Relaxed structures from a DFT study of OH adsorbed on hydroxylated α-Al2O3(0001), with 15.3 bridging OH per nm²

They can include metastable forms and reference structures, such as a clean host or a free molecule. Learned potentials proposed many of the starting structures, and made any amorphous part.

A slab (Al49H22O85, net moment 1 μB), relaxed in r2SCAN+rVV10 with the first 35 atoms held:
156
Lattice="12.5758 0 0 -6.2879 10.891 0 0 0 24" pbc="T T F"
Al 0.001 0 5
Al 8.085 1.556 5
Al 3.594 3.112 5
Al -0.897 4.668 5
Al 7.187 6.224 5
Al 2.696 7.78 5
Al -1.796 9.335 5
O 11.002 0.59 5.137
O 1.299 1.069 5.137
O 3.871 1.453 5.137
O 6.511 2.146 5.137
O 9.383 2.625 5.137
O -0.621 3.009 5.137
O 2.019 3.702 5.137
O 4.892 4.181 5.137
O 7.464 4.565 5.137
O -2.472 5.258 5.137
O 0.401 5.737 5.137
O 2.972 6.121 5.137
O 5.612 6.814 5.137
O -4.091 7.293 5.137
O -1.519 7.677 5.137
O 1.121 8.369 5.137
O 3.994 8.848 5.137
O 6.565 9.233 5.137
O -3.37 9.925 5.137
O -0.498 10.404 5.137
O 2.074 10.789 5.137
Al 5.391 1.038 6.002
Al 0.899 2.594 6.002
Al 8.984 4.149 6.002
Al 4.492 5.705 6.002
Al 0.001 7.261 6.002
Al -4.49 8.817 6.002
Al 3.594 10.373 6.002
Al 2.695 0.52 6.281
Al 10.78 2.075 6.281
Al 6.289 3.631 6.282
Al 1.797 5.187 6.281
Al -2.694 6.742 6.281
Al 5.391 8.298 6.281
Al 0.9 9.854 6.28
O 4.275 0.066 7.282
O 6.788 0.559 7.278
O 9.597 0.933 7.278
O -0.216 1.621 7.28
O 2.298 2.115 7.278
O 5.105 2.488 7.281
O 7.868 3.177 7.281
O 10.381 3.671 7.278
O 0.614 4.045 7.277
O 3.378 4.733 7.279
O 5.891 5.226 7.278
O 8.699 5.601 7.279
O -1.114 6.289 7.28
O 1.399 6.783 7.278
O 4.209 7.156 7.279
O 6.971 7.845 7.281
O -3.092 8.34 7.279
O -0.283 8.713 7.279
O 2.479 9.4 7.28
O 4.992 9.894 7.277
O -4.773 10.268 7.28
Al -1.795 9.335 8.146
Al 8.086 1.554 8.151
Al 3.592 3.112 8.152
Al -0.897 4.666 8.151
Al 7.187 6.223 8.152
Al 2.698 7.778 8.151
Al -6.287 10.89 8.151
Al 5.386 1.04 8.611
Al 0.895 2.595 8.611
Al 8.98 4.15 8.612
Al 4.49 5.705 8.613
Al 0 7.26 8.61
Al -4.493 8.819 8.614
Al 3.592 10.373 8.611
O 8.361 0.121 9.462
O 11.185 0.477 9.466
O 1.109 0.961 9.462
O 3.865 1.672 9.47
O 6.694 2.033 9.468
O 9.196 2.52 9.465
O -0.623 3.233 9.462
O 2.204 3.594 9.459
O 4.706 4.074 9.467
O 7.462 4.789 9.465
O -2.289 5.146 9.467
O 0.213 5.632 9.466
O 2.971 6.344 9.463
O 5.797 6.701 9.468
O 8.3 7.19 9.468
O -1.521 7.899 9.461
O 1.307 8.257 9.465
O 3.808 8.743 9.466
O 6.562 9.454 9.462
O -3.183 9.816 9.476
O -0.683 10.299 9.467
Al 2.683 0.522 10.393
Al 10.78 2.073 10.386
Al 6.291 3.629 10.391
Al 1.798 5.185 10.387
Al -2.695 6.739 10.387
Al 5.392 8.297 10.389
Al 0.907 9.853 10.384
Al 12.553 0.02 10.724
Al 8.064 1.577 10.722
Al 3.574 3.133 10.724
Al -0.922 4.687 10.722
Al 7.163 6.243 10.724
Al 2.675 7.798 10.722
Al -1.806 9.341 10.709
O 6.938 0.443 11.607
H 4.854 0.622 11.612
O 9.604 1.098 11.566
O -0.426 1.544 11.621
O 2.426 2.013 11.574
H 0.328 2.158 11.636
O 5.114 2.648 11.566
O 7.663 3.097 11.628
O -2.048 3.556 11.608
O 0.619 4.216 11.569
O 3.17 4.652 11.628
O 6.038 5.11 11.608
O 8.706 5.773 11.569
O -1.322 6.211 11.626
O 1.549 6.667 11.61
H -0.565 6.821 11.644
O 4.215 7.322 11.568
O 6.763 7.765 11.627
O -2.934 8.233 11.617
O -0.268 8.873 11.56
O 2.274 9.321 11.626
O 5.14 9.779 11.609
H 3.029 9.934 11.65
O -4.768 10.441 11.567
O -2.178 10.881 11.627
H 8.417 3.71 11.652
H 3.923 5.267 11.652
H 7.515 8.38 11.651
H 7.328 0.161 12.438
H -1.657 3.272 12.437
H 6.418 4.827 12.443
H 1.943 6.381 12.437
H -2.539 7.93 12.438
H 5.522 9.505 12.446
H 9.776 1.348 12.473
H 2.595 1.862 12.512
H 5.268 2.877 12.482
H 0.78 4.475 12.475
H 8.87 6.024 12.477
H 4.386 7.573 12.475
H -0.079 9.096 12.47
H -4.63 10.6 12.509
H 3.504 0.13 13.149
O 2.827 0.453 13.823

A slab (Al49H22O85, net moment 1 μB), relaxed in r2SCAN+rVV10 with the first 35 atoms held:
156
Lattice="12.5758 0 0 -6.2879 10.891 0 0 0 24" pbc="T T F"
Al 0.001 0 5
Al 8.085 1.556 5
Al 3.594 3.112 5
Al -0.897 4.668 5
Al 7.187 6.224 5
Al 2.696 7.78 5
Al -1.796 9.335 5
O 11.002 0.59 5.137
O 1.299 1.069 5.137
O 3.871 1.453 5.137
O 6.511 2.146 5.137
O 9.383 2.625 5.137
O -0.621 3.009 5.137
O 2.019 3.702 5.137
O 4.892 4.181 5.137
O 7.464 4.565 5.137
O -2.472 5.258 5.137
O 0.401 5.737 5.137
O 2.972 6.121 5.137
O 5.612 6.814 5.137
O -4.091 7.293 5.137
O -1.519 7.677 5.137
O 1.121 8.369 5.137
O 3.994 8.848 5.137
O 6.565 9.233 5.137
O -3.37 9.925 5.137
O -0.498 10.404 5.137
O 2.074 10.789 5.137
Al 5.391 1.038 6.002
Al 0.899 2.594 6.002
Al 8.984 4.149 6.002
Al 4.492 5.705 6.002
Al 0.001 7.261 6.002
Al -4.49 8.817 6.002
Al 3.594 10.373 6.002
Al 2.694 0.521 6.281
Al 10.781 2.074 6.281
Al 6.289 3.63 6.281
Al 1.798 5.187 6.281
Al -2.695 6.742 6.28
Al 5.39 8.299 6.281
Al 0.9 9.854 6.281
O 4.275 0.067 7.279
O 6.79 0.558 7.276
O 9.6 0.932 7.278
O -0.217 1.624 7.279
O 2.298 2.117 7.276
O 5.109 2.489 7.278
O 7.871 3.176 7.281
O 10.382 3.673 7.279
O 0.615 4.048 7.277
O 3.379 4.733 7.28
O 5.891 5.225 7.276
O 8.7 5.601 7.281
O -1.117 6.292 7.284
O 1.397 6.783 7.279
O 4.208 7.156 7.278
O 6.971 7.843 7.279
O -3.092 8.338 7.281
O -0.287 8.71 7.282
O 2.479 9.399 7.28
O 4.994 9.893 7.279
O -4.776 10.267 7.279
Al -0.896 4.668 8.147
Al 7.185 6.222 8.147
Al -1.799 9.339 8.149
Al 0.001 0.003 8.158
Al 8.089 1.551 8.151
Al 3.595 3.11 8.155
Al 2.697 7.777 8.151
Al 5.389 1.04 8.61
Al 0.899 2.596 8.612
Al 8.983 4.146 8.613
Al 4.487 5.702 8.611
Al -0.006 7.266 8.611
Al -4.495 8.821 8.609
Al 3.598 10.37 8.613
O 8.366 0.117 9.463
O 11.194 0.468 9.468
O 1.111 0.965 9.458
O 3.872 1.685 9.456
O 6.701 2.026 9.465
O 9.205 2.517 9.467
O -0.624 3.238 9.459
O 2.206 3.598 9.462
O 4.709 4.075 9.467
O 7.459 4.778 9.461
O -2.291 5.152 9.476
O 0.209 5.637 9.47
O 2.97 6.345 9.461
O 5.794 6.693 9.465
O 8.289 7.186 9.469
O -1.532 7.901 9.48
O 1.303 8.257 9.469
O 3.81 8.74 9.468
O 6.569 9.442 9.469
O -3.188 9.822 9.467
O -0.677 10.296 9.458
Al 2.697 0.551 10.395
Al 10.794 2.063 10.386
Al 6.29 3.609 10.39
Al 1.802 5.188 10.387
Al -2.716 6.75 10.382
Al 5.395 8.29 10.391
Al 0.905 9.85 10.389
Al 0.008 0.003 10.739
Al 8.075 1.567 10.722
Al 3.578 3.141 10.733
Al -0.916 4.681 10.711
Al 7.146 6.202 10.715
Al 2.678 7.8 10.723
Al -1.806 9.378 10.713
O 4.087 0.005 11.604
O 6.944 0.438 11.605
H 4.83 0.629 11.641
O 9.617 1.096 11.566
O -0.417 1.541 11.609
O 2.428 2.034 11.578
H 0.355 2.132 11.642
O 5.117 2.641 11.562
O 7.669 3.086 11.626
O -2.037 3.565 11.619
H 8.428 3.692 11.648
O 0.622 4.225 11.561
O 3.172 4.665 11.627
O 6.031 5.081 11.608
O 8.705 5.787 11.561
O -1.302 6.237 11.62
O 1.545 6.674 11.605
H -0.55 6.861 11.608
O 4.216 7.318 11.568
O 6.743 7.707 11.644
O -3.014 8.296 11.603
O -0.286 8.871 11.571
O 2.275 9.318 11.628
O 5.169 9.764 11.617
O -4.739 10.56 11.628
H 3.921 5.284 11.651
H 7.58 8.185 11.669
H 3.024 9.938 11.652
H -4.314 9.728 11.854
H 7.321 0.16 12.443
H 2.656 1.668 12.435
H -1.635 3.259 12.436
H 1.926 6.39 12.44
H 9.789 1.334 12.477
H 5.285 2.864 12.477
H 0.825 4.414 12.476
H 6.404 4.815 12.452
H 8.842 5.894 12.511
H 4.385 7.576 12.474
H -2.759 8.086 12.514
H -0.136 9.131 12.48
H 5.554 9.513 12.46
H -1.893 6.348 13.178
O -2.606 6.668 13.808

A slab (Al49H22O85, net moment 1 μB), relaxed in r2SCAN+rVV10 with the first 35 atoms held:
156
Lattice="12.5758 0 0 -6.2879 10.891 0 0 0 24" pbc="T T F"
Al 0.001 0 5
Al 8.085 1.556 5
Al 3.594 3.112 5
Al -0.897 4.668 5
Al 7.187 6.224 5
Al 2.696 7.78 5
Al -1.796 9.335 5
O 11.002 0.59 5.137
O 1.299 1.069 5.137
O 3.871 1.453 5.137
O 6.511 2.146 5.137
O 9.383 2.625 5.137
O -0.621 3.009 5.137
O 2.019 3.702 5.137
O 4.892 4.181 5.137
O 7.464 4.565 5.137
O -2.472 5.258 5.137
O 0.401 5.737 5.137
O 2.972 6.121 5.137
O 5.612 6.814 5.137
O -4.091 7.293 5.137
O -1.519 7.677 5.137
O 1.121 8.369 5.137
O 3.994 8.848 5.137
O 6.565 9.233 5.137
O -3.37 9.925 5.137
O -0.498 10.404 5.137
O 2.074 10.789 5.137
Al 5.391 1.038 6.002
Al 0.899 2.594 6.002
Al 8.984 4.149 6.002
Al 4.492 5.705 6.002
Al 0.001 7.261 6.002
Al -4.49 8.817 6.002
Al 3.594 10.373 6.002
Al 2.696 0.518 6.282
Al 10.78 2.076 6.282
Al 6.29 3.629 6.28
Al 1.796 5.187 6.282
Al -2.693 6.743 6.282
Al 5.391 8.3 6.278
Al 0.897 9.855 6.28
O 4.277 0.065 7.279
O 6.789 0.56 7.278
O 9.598 0.934 7.282
O -0.217 1.621 7.281
O 2.297 2.115 7.279
O 5.106 2.49 7.278
O 7.869 3.177 7.282
O 10.383 3.67 7.279
O 0.616 4.044 7.28
O 3.377 4.735 7.286
O 5.891 5.225 7.278
O 8.7 5.598 7.276
O -1.111 6.287 7.28
O 1.407 6.781 7.284
O 4.207 7.154 7.278
O 6.967 7.844 7.277
O -3.093 8.337 7.277
O -0.283 8.71 7.279
O 2.477 9.405 7.275
O 4.992 9.896 7.277
O -4.778 10.267 7.276
Al 0.002 0.001 8.15
Al 7.193 6.222 8.141
Al 2.7 7.79 8.142
Al 8.084 1.556 8.154
Al 3.594 3.107 8.152
Al -0.897 4.665 8.156
Al -1.795 9.333 8.159
Al 5.387 1.034 8.612
Al 0.895 2.593 8.615
Al 8.986 4.148 8.616
Al 4.493 5.697 8.604
Al -0.007 7.259 8.616
Al -4.488 8.814 8.609
Al 3.588 10.383 8.61
O 3.804 8.749 9.448
O 8.358 0.121 9.467
O 11.186 0.47 9.476
O 1.109 0.959 9.466
O 3.866 1.677 9.46
O 6.693 2.033 9.468
O 9.199 2.517 9.47
O -0.62 3.228 9.469
O 2.202 3.591 9.474
O 4.702 4.072 9.467
O 7.458 4.781 9.467
O -2.288 5.144 9.468
O 0.225 5.63 9.466
O 2.993 6.344 9.492
O 5.79 6.698 9.459
O 8.287 7.177 9.453
O -1.523 7.897 9.463
O 1.305 8.261 9.463
O 6.562 9.45 9.461
O -3.191 9.822 9.452
O -0.688 10.298 9.466
Al 2.698 0.514 10.38
Al 10.787 2.069 10.398
Al 6.282 3.622 10.392
Al 1.798 5.182 10.408
Al -2.697 6.745 10.417
Al 5.401 8.288 10.35
Al 0.885 9.861 10.392
Al 8.064 1.583 10.727
Al 3.564 3.118 10.722
Al -0.918 4.692 10.725
Al 7.184 6.222 10.701
Al 2.649 7.818 10.705
Al -1.83 9.333 10.741
Al 6.27 10.884 10.726
O 6.935 0.447 11.608
H 4.827 0.587 11.637
O 9.6 1.099 11.579
O -0.425 1.508 11.639
O 2.44 1.991 11.61
O 5.108 2.654 11.566
O 7.647 3.104 11.629
O -2.035 3.546 11.607
O 0.625 4.215 11.579
O 3.179 4.64 11.644
O 5.994 5.135 11.586
O 8.696 5.762 11.59
O -1.328 6.202 11.615
O 1.563 6.668 11.614
O 4.201 7.403 11.592
O 6.802 7.758 11.576
O -2.952 8.209 11.6
H -3.863 8.543 11.638
O -0.275 8.872 11.554
O 2.278 9.326 11.631
O 5.109 9.732 11.602
H 3.026 9.947 11.648
O -4.76 10.431 11.57
O -2.222 10.875 11.617
H 0.335 2.114 11.674
H 8.383 3.738 11.678
H 3.989 5.172 11.667
H -0.61 6.85 11.684
H 7.3 0.161 12.447
H 2.841 1.701 12.433
H 8.903 6.152 12.443
H 1.971 6.412 12.445
H 9.756 1.381 12.48
H 5.295 2.871 12.478
H -1.66 3.291 12.453
H 0.77 4.492 12.483
H 6.293 4.924 12.475
H 6.501 7.614 12.483
H -0.152 9.055 12.485
H 5.416 9.488 12.477
H -4.612 10.707 12.474
H 4.8 6.993 13.149
O 5.424 6.955 13.912
H 4.965 7.354 14.653

A slab (Al49H22O85, net moment 1 μB), relaxed in r2SCAN+rVV10 with the first 35 atoms held:
156
Lattice="12.5758 0 0 -6.2879 10.891 0 0 0 24" pbc="T T F"
Al 0.001 0 5
Al 8.085 1.556 5
Al 3.594 3.112 5
Al -0.897 4.668 5
Al 7.187 6.224 5
Al 2.696 7.78 5
Al -1.796 9.335 5
O 11.002 0.59 5.137
O 1.299 1.069 5.137
O 3.871 1.453 5.137
O 6.511 2.146 5.137
O 9.383 2.625 5.137
O -0.621 3.009 5.137
O 2.019 3.702 5.137
O 4.892 4.181 5.137
O 7.464 4.565 5.137
O -2.472 5.258 5.137
O 0.401 5.737 5.137
O 2.972 6.121 5.137
O 5.612 6.814 5.137
O -4.091 7.293 5.137
O -1.519 7.677 5.137
O 1.121 8.369 5.137
O 3.994 8.848 5.137
O 6.565 9.233 5.137
O -3.37 9.925 5.137
O -0.498 10.404 5.137
O 2.074 10.789 5.137
Al 5.391 1.038 6.002
Al 0.899 2.594 6.002
Al 8.984 4.149 6.002
Al 4.492 5.705 6.002
Al 0.001 7.261 6.002
Al -4.49 8.817 6.002
Al 3.594 10.373 6.002
Al 2.696 0.518 6.279
Al 10.779 2.075 6.28
Al 6.29 3.632 6.28
Al 1.797 5.188 6.282
Al -2.694 6.743 6.282
Al 5.39 8.298 6.282
Al 0.899 9.854 6.281
O 4.277 0.064 7.278
O 6.79 0.559 7.279
O 9.598 0.933 7.279
O -0.218 1.621 7.278
O 2.296 2.115 7.275
O 5.11 2.489 7.272
O 7.869 3.179 7.28
O 10.382 3.673 7.277
O 0.615 4.045 7.282
O 3.375 4.73 7.283
O 5.891 5.228 7.278
O 8.699 5.602 7.278
O -1.114 6.29 7.282
O 1.399 6.782 7.28
O 4.207 7.155 7.281
O 6.97 7.846 7.282
O -3.093 8.339 7.278
O -0.282 8.713 7.28
O 2.478 9.399 7.282
O 4.99 9.893 7.279
O -4.777 10.27 7.28
Al 3.599 3.104 8.141
Al 6.283 10.889 8.15
Al 8.088 1.557 8.151
Al -0.9 4.668 8.156
Al 7.188 6.223 8.153
Al 2.694 7.777 8.157
Al -1.793 9.332 8.151
Al 5.395 1.038 8.607
Al 0.888 2.6 8.604
Al 8.983 4.154 8.611
Al 4.489 5.709 8.614
Al -0.002 7.26 8.618
Al -4.496 8.817 8.611
Al 3.587 10.37 8.614
O 3.876 1.679 9.443
O 8.358 0.121 9.465
O 11.184 0.477 9.468
O 1.104 0.976 9.461
O 6.696 2.037 9.466
O 9.194 2.521 9.463
O -0.632 3.228 9.457
O 2.205 3.577 9.475
O 4.717 4.075 9.46
O 7.466 4.793 9.463
O -2.287 5.149 9.469
O 0.215 5.625 9.471
O 2.968 6.341 9.467
O 5.798 6.704 9.469
O 8.301 7.192 9.467
O -1.52 7.908 9.466
O 1.302 8.257 9.475
O 3.805 8.742 9.471
O 6.565 9.461 9.467
O -3.189 9.819 9.462
O -0.687 10.305 9.471
Al 2.683 0.524 10.349
Al 10.771 2.073 10.382
Al 6.304 3.635 10.389
Al 1.799 5.182 10.405
Al -2.687 6.748 10.391
Al 5.389 8.3 10.393
Al 0.898 9.854 10.396
Al 12.554 0.023 10.726
Al 8.061 1.576 10.722
Al 3.608 3.139 10.704
Al -0.914 4.686 10.73
Al 7.168 6.25 10.726
Al 2.669 7.793 10.734
Al -1.828 9.381 10.726
O 0.632 4.186 11.548
O 4.039 0.048 11.612
O 6.937 0.449 11.61
O 9.602 1.099 11.566
O -0.431 1.548 11.631
O 2.489 1.988 11.601
H 0.268 2.221 11.623
O 5.121 2.645 11.564
O 7.668 3.1 11.626
O -2.05 3.557 11.604
H 8.422 3.713 11.648
O 3.177 4.644 11.613
O 6.042 5.112 11.605
O 8.71 5.778 11.57
O -1.319 6.21 11.627
O 1.535 6.662 11.605
O 4.215 7.323 11.569
O 6.763 7.771 11.63
O -2.943 8.241 11.61
O -0.295 8.906 11.58
O 2.266 9.317 11.633
O 5.142 9.784 11.615
O -4.766 10.457 11.567
H 4.778 0.68 11.651
H 3.919 5.27 11.663
H -0.558 6.813 11.658
H 7.515 8.387 11.663
H 3.019 9.931 11.659
H 7.318 0.173 12.446
H 6.415 4.831 12.444
H -2.557 7.963 12.444
H 5.541 9.496 12.44
H -4.554 10.814 12.431
H 9.769 1.354 12.472
H 5.244 2.878 12.485
H -1.688 3.295 12.453
H 0.841 4.192 12.493
H 8.879 6.024 12.478
H 1.845 6.369 12.466
H 4.381 7.556 12.482
H -0.119 9.147 12.489
H 2.004 2.731 13.216
O 1.561 3.177 13.967
H 0.932 2.525 14.285

A slab (Al49H22O85, net moment 1 μB), relaxed in r2SCAN+rVV10 with the first 35 atoms held:
156
Lattice="12.5758 0 0 -6.2879 10.891 0 0 0 24" pbc="T T F"
Al 0.001 0 5
Al 8.085 1.556 5
Al 3.594 3.112 5
Al -0.897 4.668 5
Al 7.187 6.224 5
Al 2.696 7.78 5
Al -1.796 9.335 5
O 11.002 0.59 5.137
O 1.299 1.069 5.137
O 3.871 1.453 5.137
O 6.511 2.146 5.137
O 9.383 2.625 5.137
O -0.621 3.009 5.137
O 2.019 3.702 5.137
O 4.892 4.181 5.137
O 7.464 4.565 5.137
O -2.472 5.258 5.137
O 0.401 5.737 5.137
O 2.972 6.121 5.137
O 5.612 6.814 5.137
O -4.091 7.293 5.137
O -1.519 7.677 5.137
O 1.121 8.369 5.137
O 3.994 8.848 5.137
O 6.565 9.233 5.137
O -3.37 9.925 5.137
O -0.498 10.404 5.137
O 2.074 10.789 5.137
Al 5.391 1.038 6.002
Al 0.899 2.594 6.002
Al 8.984 4.149 6.002
Al 4.492 5.705 6.002
Al 0.001 7.261 6.002
Al -4.49 8.817 6.002
Al 3.594 10.373 6.002
Al 2.695 0.52 6.282
Al 10.78 2.075 6.281
Al 6.288 3.631 6.282
Al 1.798 5.186 6.281
Al -2.694 6.742 6.28
Al 5.39 8.299 6.281
Al 0.901 9.855 6.279
O 4.273 0.062 7.286
O 6.788 0.559 7.279
O 9.597 0.934 7.278
O -0.216 1.623 7.281
O 2.297 2.115 7.279
O 5.104 2.487 7.282
O 7.867 3.178 7.282
O 10.381 3.671 7.278
O 0.615 4.046 7.278
O 3.377 4.732 7.281
O 5.889 5.225 7.279
O 8.697 5.602 7.279
O -1.113 6.287 7.277
O 1.4 6.783 7.279
O 4.209 7.156 7.279
O 6.968 7.845 7.278
O -3.093 8.34 7.277
O -0.279 8.713 7.272
O 2.48 9.402 7.279
O 4.993 9.896 7.277
O -4.773 10.268 7.283
Al -1.789 9.327 8.142
Al -0.001 0.002 8.154
Al 8.086 1.555 8.153
Al 3.591 3.111 8.157
Al -0.897 4.665 8.151
Al 7.182 6.222 8.152
Al 2.7 7.779 8.151
Al 5.386 1.04 8.613
Al 0.895 2.595 8.615
Al 8.977 4.149 8.612
Al 4.487 5.702 8.615
Al 0.007 7.26 8.606
Al -4.501 8.822 8.607
Al 3.594 10.376 8.611
O -1.513 7.901 9.438
O 8.364 0.124 9.463
O 11.187 0.48 9.467
O 1.111 0.959 9.464
O 3.863 1.669 9.472
O 6.694 2.034 9.47
O 9.198 2.522 9.466
O -0.623 3.24 9.465
O 2.201 3.593 9.467
O 4.703 4.072 9.47
O 7.463 4.791 9.468
O -2.292 5.151 9.463
O 0.211 5.637 9.469
O 2.969 6.343 9.464
O 5.795 6.7 9.468
O 8.29 7.196 9.458
O 1.309 8.259 9.465
O 3.807 8.744 9.464
O 6.56 9.455 9.463
O -3.188 9.804 9.488
O -0.678 10.298 9.465
Al 2.686 0.518 10.4
Al 10.786 2.08 10.39
Al 6.287 3.631 10.396
Al 1.795 5.186 10.392
Al -2.71 6.747 10.359
Al 5.387 8.296 10.386
Al 0.914 9.856 10.385
Al 12.559 0.017 10.726
Al 8.066 1.583 10.725
Al 3.567 3.126 10.733
Al -0.932 4.713 10.725
Al 7.164 6.245 10.729
Al 2.674 7.798 10.723
Al -1.785 9.342 10.705
O 6.94 0.442 11.606
H 4.85 0.618 11.619
O 9.607 1.107 11.569
O -0.42 1.543 11.623
O 2.425 1.998 11.585
H 0.335 2.156 11.641
O 5.112 2.648 11.568
O 7.661 3.1 11.631
O -2.046 3.569 11.606
O 0.603 4.237 11.579
O 3.164 4.648 11.633
O 6.036 5.112 11.611
O 8.703 5.791 11.578
O -1.349 6.265 11.612
O 1.551 6.671 11.612
H -0.608 6.894 11.647
O 4.213 7.321 11.565
O 6.752 7.766 11.63
O -2.915 8.212 11.592
O -0.264 8.861 11.557
O 2.278 9.323 11.626
O 5.136 9.782 11.606
H 3.033 9.934 11.649
O -4.761 10.418 11.576
O -2.179 10.873 11.621
H 8.409 3.721 11.669
H 3.919 5.26 11.658
H 7.467 8.42 11.682
H 7.324 0.156 12.438
H -1.663 3.297 12.443
H 6.428 4.833 12.442
H 8.894 6.194 12.427
H 1.944 6.387 12.44
H 5.506 9.512 12.45
H 9.777 1.359 12.476
H 2.591 1.805 12.512
H 5.268 2.874 12.484
H 0.771 4.493 12.485
H 4.391 7.565 12.473
H -0.113 9.061 12.479
H -4.603 10.666 12.498
H 3.497 0.028 13.177
O 2.895 0.309 13.915
H -3.265 10.575 14.632

A slab (Al49H22O85, net moment 1 μB), relaxed in r2SCAN+rVV10 with the first 35 atoms held:
156
Lattice="12.5758 0 0 -6.2879 10.891 0 0 0 24" pbc="T T F"
Al 0 0 5
Al 8.09 1.56 5
Al 3.59 3.11 5
Al -0.9 4.67 5
Al 7.19 6.22 5
Al 2.7 7.78 5
Al -1.8 9.34 5
O 11 0.59 5.14
O 1.3 1.07 5.14
O 3.87 1.45 5.14
O 6.51 2.15 5.14
O 9.38 2.62 5.14
O -0.62 3.01 5.14
O 2.02 3.7 5.14
O 4.89 4.18 5.14
O 7.46 4.57 5.14
O -2.47 5.26 5.14
O 0.4 5.74 5.14
O 2.97 6.12 5.14
O 5.61 6.81 5.14
O -4.09 7.29 5.14
O -1.52 7.68 5.14
O 1.12 8.37 5.14
O 3.99 8.85 5.14
O 6.56 9.23 5.14
O -3.37 9.93 5.14
O -0.5 10.4 5.14
O 2.07 10.79 5.14
Al 5.39 1.04 6
Al 0.9 2.59 6
Al 8.98 4.15 6
Al 4.49 5.7 6
Al 0 7.26 6
Al -4.49 8.82 6
Al 3.59 10.37 6
Al 2.696 0.52 6.288
Al 10.78 2.075 6.285
Al 6.286 3.631 6.286
Al 1.795 5.186 6.286
Al -2.693 6.744 6.285
Al 5.388 8.296 6.285
Al 0.896 9.854 6.284
O 4.274 0.065 7.283
O 6.786 0.56 7.279
O 9.596 0.932 7.28
O -0.216 1.619 7.281
O 2.297 2.114 7.281
O 5.104 2.49 7.28
O 7.867 3.178 7.28
O 10.38 3.67 7.277
O 0.615 4.043 7.279
O 3.376 4.732 7.283
O 5.888 5.227 7.281
O 8.699 5.601 7.278
O -1.116 6.289 7.282
O 1.398 6.782 7.28
O 4.206 7.156 7.281
O 6.969 7.844 7.281
O -3.094 8.34 7.279
O -0.285 8.711 7.283
O 2.476 9.401 7.282
O 4.99 9.893 7.279
O -4.777 10.267 7.28
Al 7.188 6.222 8.147
Al 8.084 1.555 8.153
Al 3.594 3.11 8.155
Al -0.897 4.665 8.152
Al 2.692 7.778 8.151
Al -1.795 9.333 8.155
Al 6.286 10.888 8.152
Al 5.387 1.038 8.613
Al 0.895 2.593 8.613
Al 8.982 4.149 8.611
Al 4.487 5.706 8.613
Al -0.005 7.26 8.614
Al -4.493 8.817 8.608
Al 3.587 10.376 8.61
O 8.358 0.121 9.465
O 11.185 0.477 9.468
O 1.112 0.96 9.467
O 3.869 1.677 9.465
O 6.692 2.036 9.468
O 9.196 2.519 9.465
O -0.623 3.23 9.463
O 2.203 3.589 9.469
O 4.705 4.078 9.47
O 7.459 4.788 9.459
O -2.289 5.144 9.466
O 0.215 5.63 9.465
O 2.97 6.345 9.467
O 5.795 6.704 9.474
O 8.298 7.189 9.466
O -1.525 7.898 9.468
O 1.303 8.257 9.469
O 3.803 8.745 9.465
O 6.56 9.45 9.465
O -3.187 9.811 9.469
O -0.686 10.299 9.468
Al 2.698 0.517 10.388
Al 10.779 2.073 10.391
Al 6.287 3.631 10.389
Al 1.797 5.184 10.39
Al -2.692 6.733 10.398
Al 5.377 8.299 10.38
Al 0.898 9.854 10.391
Al 12.555 0.024 10.723
Al 8.061 1.579 10.724
Al 3.569 3.131 10.727
Al -0.92 4.686 10.723
Al 7.176 6.236 10.71
Al 2.668 7.799 10.722
Al -1.817 9.354 10.728
H 7.51 8.443 11.528
O 6.934 0.447 11.608
O 9.601 1.099 11.569
O -0.424 1.539 11.63
O 2.441 1.996 11.606
O 5.113 2.663 11.571
O 7.661 3.103 11.625
O -2.049 3.555 11.603
O 0.621 4.209 11.568
O 3.168 4.652 11.631
O 6.05 5.125 11.621
O 8.707 5.772 11.57
O -1.316 6.207 11.623
O 1.547 6.667 11.61
H -0.564 6.822 11.648
O 4.215 7.33 11.575
O 6.791 7.787 11.621
O -2.938 8.22 11.622
O -0.276 8.879 11.568
O 2.272 9.321 11.628
O 5.138 9.78 11.604
H 3.02 9.941 11.646
O -4.767 10.42 11.557
O -2.222 10.876 11.627
H 4.819 0.599 11.655
H 0.327 2.156 11.656
H 8.413 3.719 11.652
H 3.922 5.266 11.659
H 7.314 0.167 12.444
H 2.812 1.712 12.445
H -1.68 3.29 12.448
H 6.464 4.821 12.433
H 1.931 6.384 12.443
H 9.768 1.358 12.475
H 5.278 2.913 12.479
H 0.783 4.462 12.476
H 8.838 6.051 12.482
H 4.342 7.622 12.477
H -2.564 7.927 12.459
H -0.112 9.117 12.48
H 5.506 9.528 12.453
H -4.568 10.601 12.476
H 7.531 7.575 13.234
O -4.303 7.516 13.889
